Relaxed point defects in Zn3Si2P2Se4 (I-42d)

Each is one defect in a periodic cell, named by the atoms that it adds and removes. Nearby atoms may have rearranged, and its site needn't be the most stable one. Unless it was free, the lattice is the bulk crystal's, which may come from another functional.

Zn in place of one P atom (P15Se32Si16Zn25, charge +2, atomic moments summing to 0.6 μB), relaxed in r2SCAN:
88
Lattice="0 10.8175 0 10.8175 5.4088 0 2.7044 -2.7044 -16.1724" pbc="T T T"
Se 6.748 1.241 -14.978
Se 4.099 -1.071 -14.884
Se 4.099 4.313 -14.851
Se 9.465 4.318 -14.86
Se 12.157 6.555 -14.871
Se 9.581 9.713 -14.872
Se 12.182 11.987 -14.853
Se 6.918 6.931 -14.558
Zn 4.818 7.842 -13.719
Zn 5.435 2.728 -13.511
Zn 10.818 2.72 -13.49
Si 8.126 10.962 -13.547
Si 2.679 0.011 -13.408
Si 2.661 5.356 -13.398
Zn 10.823 8.054 -13.437
Si 8.173 5.363 -13.303
Zn 7.375 8.814 -12.842
P 3.986 1.399 -12.192
P 9.417 12.183 -12.163
P 6.804 4.035 -12.121
P 12.247 4.024 -12.144
P 12.183 9.437 -12.125
P 3.945 6.639 -12.031
P 9.52 6.645 -12.04
Si 8.118 2.685 -10.876
Si 2.687 2.713 -10.85
Si 8.157 7.921 -10.755
Si 2.676 8.079 -10.842
Zn 10.787 10.803 -10.821
Zn 5.452 5.349 -10.736
Zn 10.924 5.309 -10.708
Zn 5.089 0.228 -10.567
Se 6.794 1.47 -9.439
Se 4.072 3.815 -9.397
Se 9.482 3.792 -9.402
Se 12.188 6.94 -9.385
Se 4.118 9.19 -9.419
Se 9.485 9.223 -9.422
Se 12.125 12.359 -9.406
Se 6.746 6.873 -9.317
Zn 2.702 5.398 -8.056
Zn 2.737 -0.025 -8.007
Zn 8.14 5.326 -7.993
Zn 8.137 10.746 -8.017
Se 4.29 1.385 -6.763
Se 1.136 4.026 -6.763
Se 4.265 6.779 -6.764
Se 9.69 6.771 -6.773
Se 1.142 9.424 -6.769
Se 6.532 9.421 -6.753
Se 9.678 12.183 -6.772
Se 6.535 3.991 -6.738
Zn 2.714 2.716 -5.367
Zn 2.71 8.113 -5.364
Zn 8.124 8.102 -5.376
Zn 8.129 13.507 -5.354
Si 5.41 5.406 -5.319
Si 10.834 5.407 -5.321
Si 5.422 10.826 -5.313
Si 10.821 10.818 -5.32
P 1.365 1.3 -4.056
P 9.486 4.107 -4.051
P 1.352 6.711 -4.053
P 6.775 6.698 -4.062
P 4.07 9.526 -4.057
P 9.476 9.512 -4.058
P 4.062 4.122 -4.042
P 6.771 12.114 -4.035
Si 2.712 5.433 -2.783
Si 8.134 5.411 -2.795
Zn 5.422 8.113 -2.762
Si 2.719 10.823 -2.794
Si 8.137 10.816 -2.789
Zn 5.429 2.732 -2.734
Zn 10.828 8.114 -2.738
Zn 10.833 13.526 -2.724
Se 1.563 4.057 -1.345
Se 6.993 4.055 -1.333
Se 3.836 6.843 -1.347
Se 9.247 6.804 -1.335
Se 1.596 9.45 -1.327
Se 6.995 9.425 -1.344
Se 3.828 12.234 -1.341
Se 9.252 12.202 -1.331
Zn 5.53 10.963 -0.202
Zn 10.823 5.422 -0.099
Zn 5.433 5.486 -0.109
Zn 0.017 5.438 -0.032

Zn in place of one P atom (P15Se32Si16Zn25, charge -2, atomic moments summing to 0.5 μB), relaxed in r2SCAN:
88
Lattice="0 10.8175 0 10.8175 5.4088 0 2.7044 -2.7044 -16.1724" pbc="T T T"
Zn 2.706 -2.681 -16.147
Zn 2.705 2.715 -16.13
Zn 8.14 8.131 -16.067
Se 4.051 -1.088 -14.895
Se 6.783 1.234 -14.94
Se 9.572 9.72 -14.93
Se 4.059 4.28 -14.814
Se 9.503 4.314 -14.85
Se 6.741 6.598 -14.766
Se 12.124 6.577 -14.843
Se 12.153 11.984 -14.843
Zn 5.446 2.683 -13.468
Si 2.705 0.035 -13.413
Zn 10.846 2.761 -13.446
Si 2.655 5.398 -13.364
Si 8.131 5.427 -13.369
Zn 10.724 8.115 -13.447
Si 8.11 10.844 -13.437
Zn 5.274 8.247 -13.316
P 9.45 12.224 -12.19
P 3.973 1.394 -12.143
P 6.828 4.049 -12.134
P 12.285 4.05 -12.133
P 3.98 6.714 -12.117
P 9.46 6.691 -12.072
Zn 6.891 9.463 -12.13
P 12.14 9.468 -12.128
Si 2.654 2.717 -10.897
Si 8.127 2.674 -10.889
Zn 5.278 10.688 -10.949
Zn 10.857 5.341 -10.811
Zn 5.456 5.422 -10.796
Si 2.709 8.073 -10.847
Si 8.116 8.075 -10.83
Zn 10.721 10.813 -10.806
Se 6.732 1.519 -9.485
Se 4.06 3.833 -9.45
Se 9.509 3.789 -9.415
Se 12.151 6.952 -9.418
Se 4.052 9.202 -9.369
Se 12.121 12.356 -9.417
Se 6.793 6.873 -9.321
Se 9.559 9.204 -9.329
Zn 8.127 10.8 -8.192
Zn 2.702 -0.02 -8.12
Zn 8.139 5.323 -8.079
Zn 2.7 5.396 -8.133
Se 4.254 1.368 -6.77
Se 4.259 6.758 -6.764
Se 9.679 6.751 -6.753
Se 6.559 9.461 -6.771
Se 9.659 12.173 -6.764
Se 1.158 4.034 -6.742
Se 6.543 3.988 -6.738
Se 1.142 9.444 -6.75
Zn 2.711 2.701 -5.357
Zn 2.708 8.105 -5.375
Zn 8.113 8.112 -5.391
Zn 8.114 13.496 -5.357
Si 5.404 5.391 -5.32
Si 10.821 5.401 -5.303
Si 5.409 10.821 -5.329
Si 10.808 10.815 -5.322
P 1.349 6.704 -4.058
P 6.761 6.701 -4.068
P 4.058 9.523 -4.058
P 1.361 1.29 -4.036
P 4.059 4.106 -4.03
P 9.464 4.103 -4.046
P 9.462 9.51 -4.05
P 6.752 12.108 -4.033
Si 2.704 5.423 -2.776
Si 8.116 5.416 -2.787
Si 2.716 10.817 -2.761
Si 8.11 10.81 -2.771
Zn 5.409 2.703 -2.698
Zn 5.412 8.114 -2.745
Zn 10.821 8.114 -2.723
Zn 10.826 13.521 -2.728
Se 3.832 6.826 -1.352
Se 1.556 4.053 -1.336
Se 6.97 4.069 -1.339
Se 9.253 6.784 -1.341
Se 6.951 9.449 -1.339
Se 1.555 9.453 -1.324
Se 3.86 12.173 -1.312
Se 9.27 12.187 -1.348
Zn 5.42 5.488 -0.007

Zn in place of one Si atom (P16Se32Si15Zn25, charge -2), relaxed in r2SCAN:
88
Lattice="0 10.8175 0 10.8175 5.4088 0 2.7044 -2.7044 -16.1724" pbc="T T T"
Zn 8.106 2.706 -16.14
Zn 2.701 8.113 -16.129
Zn 8.119 8.118 -16.14
Se 4.093 4.236 -14.886
Se 9.486 4.266 -14.866
Se 6.741 6.551 -14.872
Se 12.135 6.585 -14.897
Se 12.168 11.938 -14.854
Se 4.052 -1.125 -14.844
Se 6.741 1.129 -14.847
Se 9.488 9.684 -14.84
Zn 5.397 2.699 -13.452
Si 2.638 0.012 -13.397
Zn 10.864 2.732 -13.441
Si 2.765 5.407 -13.398
Si 8.112 5.41 -13.422
Zn 5.364 8.079 -13.439
Zn 10.836 8.117 -13.447
Si 8.113 10.818 -13.38
P 12.204 4.113 -12.158
P 4.021 6.706 -12.152
P 9.379 6.788 -12.151
P 3.991 1.348 -12.142
P 6.847 4.032 -12.15
P 6.776 9.481 -12.138
P 12.242 9.472 -12.139
P 9.451 12.152 -12.135
Si 2.697 2.695 -10.869
Si 8.157 2.697 -10.878
Zn 5.394 5.371 -10.874
Zn 10.833 5.45 -10.877
Si 8.065 8.117 -10.877
Zn 5.35 -0.018 -10.757
Zn 2.702 8.115 -10.813
Zn 10.879 10.834 -10.754
Se 6.772 1.583 -9.435
Se 4.09 3.812 -9.428
Se 9.522 3.865 -9.446
Se 6.709 6.949 -9.437
Se 12.131 6.997 -9.409
Se 9.455 9.233 -9.44
Se 4.165 9.33 -9.293
Se 12.068 12.299 -9.287
Zn 2.757 0.02 -8.149
Zn 2.655 5.375 -8.149
Zn 8.113 5.401 -8.146
Zn 8.108 10.812 -8.124
Se 6.566 4.04 -6.759
Se 4.257 6.751 -6.776
Se 9.659 6.774 -6.764
Se 1.15 9.472 -6.773
Se 4.269 1.407 -6.715
Se 1.135 4.002 -6.713
Se 6.57 9.452 -6.729
Se 9.65 12.179 -6.736
Zn 2.706 8.114 -5.407
Zn 8.123 8.122 -5.359
Zn 8.104 13.512 -5.357
Zn 2.699 2.702 -5.329
Si 5.409 5.412 -5.328
Si 10.815 5.405 -5.328
Si 5.406 10.827 -5.311
Si 10.815 10.811 -5.313
P 1.356 6.713 -4.06
P 4.052 9.514 -4.054
P 1.342 1.285 -4.032
P 4.066 4.118 -4.038
P 9.462 4.111 -4.047
P 6.765 6.703 -4.048
P 9.471 9.521 -4.03
P 6.751 12.118 -4.028
Si 2.71 5.42 -2.784
Si 8.113 5.408 -2.771
Si 2.698 10.803 -2.772
Si 8.111 10.82 -2.772
Zn 5.401 2.707 -2.71
Zn 5.405 8.11 -2.734
Zn 10.819 8.109 -2.716
Zn 10.816 13.519 -2.732
Se 1.574 4.041 -1.345
Se 6.967 4.042 -1.322
Se 3.852 6.781 -1.332
Se 9.255 6.777 -1.328
Se 1.552 9.439 -1.329
Se 6.96 9.452 -1.337
Se 3.842 12.176 -1.328
Se 9.254 12.195 -1.337
Zn 0.005 5.412 -0.001

Zn in place of one Si atom (P16Se32Si15Zn25, charge -1, atomic moments summing to 0.6 μB), relaxed in r2SCAN:
88
Lattice="0 10.8175 0 10.8175 5.4088 0 2.7044 -2.7044 -16.1724" pbc="T T T"
Zn 8.112 2.707 -16.153
Zn 8.113 8.114 -16.152
Zn 2.7 8.11 -16.135
Se 4.071 -1.128 -14.859
Se 4.093 4.232 -14.889
Se 9.484 4.271 -14.859
Se 6.741 6.548 -14.858
Se 12.14 6.586 -14.894
Se 12.156 11.936 -14.853
Se 6.741 1.138 -14.848
Se 9.483 9.682 -14.847
Zn 5.401 2.703 -13.452
Zn 10.861 2.729 -13.451
Zn 10.823 8.115 -13.458
Si 2.666 0.019 -13.424
Si 2.746 5.387 -13.419
Si 8.113 5.41 -13.411
Zn 5.365 8.092 -13.446
Si 8.113 10.821 -13.391
P 12.22 4.119 -12.179
P 4.004 6.703 -12.175
P 3.995 1.353 -12.143
P 6.834 4.043 -12.14
P 9.394 6.776 -12.142
P 6.787 9.477 -12.14
P 12.23 9.46 -12.146
P 9.445 12.159 -12.141
Si 2.706 2.706 -10.866
Si 8.15 2.699 -10.874
Zn 5.375 5.379 -10.861
Zn 10.842 5.433 -10.86
Si 8.072 8.112 -10.872
Zn 5.371 -0.007 -10.775
Zn 2.706 8.121 -10.819
Zn 10.857 10.82 -10.777
Se 6.765 1.581 -9.434
Se 4.079 3.837 -9.412
Se 9.529 3.855 -9.442
Se 6.698 6.949 -9.439
Se 12.149 6.977 -9.419
Se 9.46 9.233 -9.437
Se 4.134 9.367 -9.32
Se 12.099 12.267 -9.327
Zn 2.75 0.034 -8.073
Zn 2.655 5.373 -8.068
Zn 8.112 5.401 -8.125
Zn 8.11 10.815 -8.11
Se 6.564 4.038 -6.764
Se 4.262 6.766 -6.774
Se 9.662 6.776 -6.77
Se 1.149 9.462 -6.768
Se 4.276 1.419 -6.713
Se 1.127 3.991 -6.708
Se 6.562 9.454 -6.739
Se 9.663 12.181 -6.747
Zn 2.706 8.113 -5.392
Zn 8.118 8.118 -5.362
Zn 8.107 13.514 -5.359
Zn 2.699 2.701 -5.316
Si 5.409 5.412 -5.327
Si 10.81 5.406 -5.325
Si 5.406 10.828 -5.307
Si 10.812 10.812 -5.306
P 1.356 6.71 -4.054
P 4.054 9.515 -4.052
P 1.341 1.28 -4.03
P 4.066 4.12 -4.038
P 9.464 4.108 -4.048
P 6.762 6.704 -4.049
P 9.463 9.52 -4.033
P 6.756 12.116 -4.032
Si 2.711 5.42 -2.778
Si 8.114 5.41 -2.774
Si 2.7 10.803 -2.768
Si 8.111 10.821 -2.767
Zn 5.402 2.705 -2.714
Zn 5.404 8.109 -2.731
Zn 10.814 8.108 -2.72
Zn 10.816 13.518 -2.73
Se 1.574 4.034 -1.348
Se 6.968 4.039 -1.331
Se 3.852 6.784 -1.325
Se 9.255 6.775 -1.326
Se 1.553 9.439 -1.326
Se 6.962 9.447 -1.334
Se 3.843 12.18 -1.326
Se 9.253 12.197 -1.333
Zn 0.008 5.408 -0.019

Si in place of one Se atom (P16Se31Si17Zn24, charge -2), relaxed in r2SCAN:
88
Lattice="0 10.8175 0 10.8175 5.4088 0 2.7044 -2.7044 -16.1724" pbc="T T T"
Zn 2.7 2.631 -16.126
Zn 8.138 2.715 -16.139
Zn 8.102 8.087 -16.134
Zn 2.806 -2.576 -15.948
Si 4.216 -0.952 -15.059
Se 6.758 1.171 -14.824
Se 4.063 4.258 -14.838
Se 9.521 4.258 -14.818
Se 6.742 6.533 -14.822
Se 12.101 6.582 -14.816
Se 9.472 9.675 -14.833
Se 12.135 11.923 -14.848
Zn 5.28 8.293 -13.64
Si 2.799 -0.076 -13.523
Zn 5.376 2.702 -13.419
Zn 10.862 2.683 -13.426
Si 2.696 5.422 -13.394
Si 8.122 5.411 -13.401
Zn 10.827 8.12 -13.44
Si 8.101 10.813 -13.382
P 4.019 6.803 -12.177
P 3.96 1.351 -12.134
P 6.816 4.063 -12.125
P 12.229 4.081 -12.132
P 9.414 6.764 -12.116
P 6.805 9.436 -12.148
P 12.226 9.477 -12.11
P 9.408 12.169 -12.117
Zn 5.39 -0.005 -10.862
Si 2.714 2.706 -10.86
Si 8.102 2.701 -10.857
Si 2.697 8.125 -10.898
Si 8.107 8.123 -10.871
Zn 5.393 5.448 -10.841
Zn 10.832 5.402 -10.813
Zn 10.821 10.827 -10.797
Se 6.725 1.55 -9.422
Se 9.474 3.839 -9.406
Se 4.084 3.867 -9.417
Se 6.735 6.986 -9.409
Se 12.149 6.984 -9.4
Se 4.076 9.249 -9.426
Se 9.494 9.249 -9.407
Se 12.154 12.397 -9.416
Zn 2.704 -0.007 -8.12
Zn 2.689 5.407 -8.114
Zn 8.096 5.408 -8.107
Zn 8.111 10.814 -8.113
Se 4.264 1.358 -6.76
Se 1.142 4.031 -6.759
Se 6.544 4.034 -6.766
Se 4.252 6.774 -6.779
Se 9.66 6.775 -6.759
Se 6.564 9.442 -6.756
Se 1.142 9.455 -6.76
Se 9.673 12.172 -6.762
Zn 2.696 2.69 -5.361
Zn 2.701 8.107 -5.373
Zn 8.112 13.519 -5.375
Si 5.388 5.406 -5.325
Si 10.808 5.408 -5.309
Zn 8.114 8.108 -5.343
Si 5.411 10.808 -5.313
Si 10.816 10.807 -5.306
P 4.046 4.106 -4.055
P 9.452 4.104 -4.055
P 1.347 6.706 -4.058
P 6.737 6.694 -4.055
P 4.054 9.51 -4.055
P 6.773 12.102 -4.051
P 1.348 1.287 -4.036
P 9.49 9.494 -4.017
Si 2.677 5.388 -2.762
Si 8.099 5.412 -2.778
Si 2.69 10.784 -2.766
Si 8.124 10.804 -2.765
Zn 5.405 2.696 -2.74
Zn 5.389 8.098 -2.72
Zn 10.813 13.52 -2.731
Zn 10.831 8.079 -2.646
Se 1.532 9.436 -1.354
Se 3.874 12.158 -1.356
Se 6.958 4.024 -1.343
Se 9.247 6.725 -1.337
Se 3.846 6.763 -1.322
Se 6.962 9.436 -1.339
Se 9.278 12.164 -1.33
Se 1.613 3.955 -1.242

Si in place of one Se atom (P16Se31Si17Zn24, charge -1, atomic moments summing to 0.4 μB), loosely relaxed in r2SCAN:
88
Lattice="0 10.8175 0 10.8175 5.4088 0 2.7044 -2.7044 -16.1724" pbc="T T T"
Zn 8.092 2.676 -16.136
Zn 8.105 8.104 -16.136
Zn 13.505 8.103 -16.139
Si 4.133 -1.203 -14.854
Se 12.178 11.973 -14.872
Se 6.692 1.109 -14.815
Se 9.499 4.231 -14.831
Se 4.081 4.27 -14.841
Se 6.764 6.522 -14.827
Se 12.124 6.582 -14.834
Se 9.483 9.688 -14.835
Si 2.781 0.016 -13.454
Zn 5.438 8.197 -13.519
Zn 5.396 2.721 -13.419
Zn 10.873 2.696 -13.445
Si 2.719 5.449 -13.409
Si 8.141 5.407 -13.396
Zn 10.842 8.134 -13.442
Si 8.108 10.809 -13.377
P 4.05 6.785 -12.152
P 3.994 1.384 -12.102
P 6.831 4.068 -12.123
P 12.255 4.087 -12.144
P 9.437 6.769 -12.124
P 6.843 9.452 -12.097
P 12.242 9.501 -12.126
P 9.416 12.182 -12.136
Si 2.71 2.729 -10.85
Si 8.123 2.712 -10.858
Si 2.72 8.124 -10.897
Zn 5.414 0.011 -10.821
Zn 5.417 5.43 -10.809
Zn 10.851 5.414 -10.818
Si 8.143 8.119 -10.846
Zn 10.823 10.836 -10.811
Se 6.75 1.574 -9.411
Se 4.081 3.867 -9.403
Se 9.494 3.857 -9.415
Se 6.755 6.989 -9.403
Se 12.15 6.993 -9.4
Se 4.083 9.256 -9.426
Se 9.523 9.258 -9.397
Se 12.154 12.409 -9.431
Zn 2.7 -0.004 -8.116
Zn 2.682 5.417 -8.115
Zn 8.102 5.406 -8.098
Zn 8.119 10.814 -8.109
Se 4.257 1.361 -6.765
Se 1.14 4.031 -6.765
Se 6.538 4.032 -6.762
Se 4.245 6.776 -6.773
Se 9.665 6.775 -6.762
Se 1.141 9.444 -6.76
Se 6.556 9.443 -6.767
Se 9.671 12.185 -6.767
Zn 2.687 2.685 -5.366
Zn 2.689 8.095 -5.362
Zn 8.097 8.096 -5.362
Zn 8.099 13.508 -5.371
Si 5.376 5.401 -5.325
Si 10.8 5.398 -5.317
Si 5.4 10.804 -5.323
Si 10.803 10.803 -5.322
P 9.444 4.098 -4.055
P 6.726 6.69 -4.057
P 4.048 9.507 -4.055
P 6.75 12.098 -4.051
P 1.337 1.281 -4.044
P 4.037 4.093 -4.049
P 1.335 6.682 -4.047
P 9.454 9.506 -4.048
Si 2.69 5.39 -2.763
Si 8.079 5.397 -2.788
Si 2.69 10.791 -2.776
Si 8.106 10.808 -2.77
Zn 5.388 2.681 -2.727
Zn 5.388 8.101 -2.721
Zn 10.787 8.084 -2.716
Zn 10.801 13.51 -2.739
Se 9.211 6.757 -1.358
Se 1.543 9.415 -1.369
Se 1.537 4.01 -1.32
Se 6.944 4.019 -1.336
Se 3.838 6.759 -1.317
Se 6.952 9.441 -1.333
Se 3.834 12.165 -1.327
Se 9.249 12.183 -1.333
Zn 0.081 0.12 -0.005

Si in place of one Zn atom (P16Se32Si17Zn23, charge +2), relaxed in r2SCAN:
88
Lattice="0 10.8175 0 10.8175 5.4088 0 2.7044 -2.7044 -16.1724" pbc="T T T"
Zn 2.702 2.713 -16.135
Zn 8.141 2.687 -16.113
Zn 13.505 2.718 -16.108
Zn 8.113 8.105 -16.132
Se 6.732 1.131 -14.854
Se 12.144 6.553 -14.855
Se 9.492 9.677 -14.856
Se 4.087 -1.126 -14.847
Se 4.082 4.27 -14.845
Se 9.502 4.277 -14.843
Se 6.735 6.542 -14.846
Se 12.135 11.947 -14.845
Zn 5.407 8.115 -13.451
Zn 10.814 8.114 -13.451
Si 2.705 0.013 -13.404
Zn 5.413 2.704 -13.449
Zn 10.817 2.704 -13.447
Si 2.702 5.405 -13.401
Si 8.116 5.409 -13.4
Si 8.114 10.815 -13.409
P 4.007 1.356 -12.125
P 6.822 4.054 -12.131
P 12.227 4.065 -12.14
P 4.004 6.754 -12.137
P 9.412 6.761 -12.128
P 6.82 9.465 -12.136
P 12.223 9.461 -12.127
P 9.41 12.164 -12.133
Si 2.706 2.705 -10.858
Si 8.116 2.7 -10.865
Si 2.705 8.114 -10.889
Si 8.108 8.11 -10.865
Zn 5.426 0.007 -10.822
Zn 5.418 5.409 -10.819
Zn 10.82 5.409 -10.816
Zn 10.808 10.806 -10.819
Se 6.733 1.579 -9.409
Se 9.493 3.845 -9.414
Se 4.084 3.855 -9.399
Se 6.737 6.968 -9.407
Se 12.149 6.966 -9.394
Se 4.11 9.219 -9.437
Se 9.496 9.231 -9.414
Se 12.119 12.418 -9.436
Zn 2.787 0.009 -8.2
Zn 2.625 5.403 -8.202
Zn 8.111 10.809 -8.154
Zn 8.11 5.399 -8.131
Se 4.262 1.357 -6.766
Se 1.149 4.056 -6.764
Se 6.475 4.107 -6.774
Se 9.745 6.707 -6.786
Se 6.571 9.414 -6.79
Se 9.653 12.215 -6.799
Se 4.15 6.876 -6.681
Se 1.27 9.349 -6.662
Zn 2.705 2.706 -5.374
Zn 8.056 2.697 -5.401
Zn 8.171 8.111 -5.402
Si 5.416 10.783 -5.375
Si 10.805 10.853 -5.374
Si 10.796 5.388 -5.253
Si 2.711 8.104 -5.303
Si 5.425 5.436 -5.25
P 9.5 9.544 -4.069
P 6.726 12.085 -4.067
P 1.351 1.289 -4.045
P 4.058 4.12 -4.044
P 9.425 4.081 -4.047
P 6.801 6.735 -4.041
P 1.376 6.765 -4.026
P 4.027 9.462 -4.029
Si 8.116 10.818 -2.795
Zn 5.413 2.697 -2.727
Si 2.764 5.419 -2.735
Si 8.118 5.411 -2.748
Zn 5.441 8.07 -2.68
Zn 10.809 8.115 -2.725
Si 2.646 10.812 -2.733
Zn 10.78 13.57 -2.677
Se 1.557 4.065 -1.36
Se 3.849 12.165 -1.352
Se 6.966 4.028 -1.336
Se 3.874 6.788 -1.295
Se 9.264 6.787 -1.325
Se 1.541 9.435 -1.296
Se 6.968 9.456 -1.349
Se 9.256 12.182 -1.345

Si in place of one Zn atom (P16Se32Si17Zn23, charge +1, atomic moments summing to 0.5 μB), relaxed in r2SCAN:
88
Lattice="0 10.8175 0 10.8175 5.4088 0 2.7044 -2.7044 -16.1724" pbc="T T T"
Zn 2.711 2.725 -16.155
Zn 8.11 8.092 -16.158
Zn 8.122 2.702 -16.131
Zn 13.512 2.709 -16.131
Se 6.732 1.133 -14.851
Se 12.154 6.56 -14.853
Se 9.483 9.667 -14.854
Se 4.087 -1.133 -14.849
Se 4.083 4.274 -14.834
Se 9.497 4.276 -14.839
Se 6.734 6.542 -14.841
Se 12.14 11.949 -14.841
Si 2.709 0.007 -13.404
Zn 5.412 2.702 -13.447
Zn 10.819 2.706 -13.446
Si 2.701 5.41 -13.393
Si 8.116 5.411 -13.396
Zn 5.408 8.116 -13.449
Zn 10.818 8.115 -13.45
Si 8.112 10.815 -13.405
P 4.004 1.353 -12.123
P 6.82 4.055 -12.131
P 12.229 4.062 -12.134
P 4.005 6.76 -12.129
P 9.414 6.763 -12.127
P 6.816 9.465 -12.13
P 12.224 9.466 -12.121
P 9.413 12.167 -12.132
Si 2.703 2.703 -10.853
Si 8.118 2.704 -10.862
Si 2.706 8.115 -10.865
Si 8.108 8.11 -10.86
Zn 5.411 -0.002 -10.808
Zn 5.417 5.409 -10.816
Zn 10.822 5.411 -10.814
Zn 10.82 10.824 -10.805
Se 6.739 1.568 -9.415
Se 4.09 3.845 -9.409
Se 9.5 3.845 -9.418
Se 6.731 6.972 -9.411
Se 12.14 6.973 -9.399
Se 4.08 9.241 -9.405
Se 9.49 9.249 -9.419
Se 12.153 12.395 -9.402
Zn 2.701 -0.011 -8.127
Zn 2.705 5.407 -8.127
Zn 8.114 5.406 -8.114
Zn 8.111 10.813 -8.121
Se 4.234 1.363 -6.766
Se 1.169 4.045 -6.76
Se 6.598 3.98 -6.778
Se 9.632 6.832 -6.782
Se 6.544 9.436 -6.777
Se 9.684 12.195 -6.787
Se 4.323 6.719 -6.668
Se 11.902 14.912 -6.66
Si 2.706 8.113 -5.509
Zn 2.704 2.706 -5.352
Zn 8.111 8.146 -5.364
Si 5.382 10.793 -5.361
Si 10.838 10.843 -5.359
Zn 8.12 13.479 -5.366
Si 5.516 5.324 -5.278
Si 10.71 5.494 -5.275
P 1.426 6.787 -4.085
P 3.982 9.438 -4.082
P 9.5 9.548 -4.056
P 6.729 12.079 -4.058
P 1.322 1.316 -4.035
P 4.09 4.092 -4.035
P 9.428 4.119 -4.032
P 6.797 6.695 -4.029
Si 2.774 5.435 -2.782
Si 2.635 10.793 -2.779
Si 8.117 10.818 -2.792
Zn 5.422 2.683 -2.706
Si 8.113 5.407 -2.724
Zn 5.401 8.06 -2.731
Zn 10.807 8.128 -2.701
Zn 10.82 13.571 -2.732
Se 1.571 4.088 -1.369
Se 6.955 9.439 -1.371
Se 3.84 12.139 -1.368
Se 9.271 12.196 -1.363
Se 6.962 4.027 -1.302
Se 3.86 6.795 -1.306
Se 9.262 6.789 -1.3
Se 1.546 9.431 -1.309
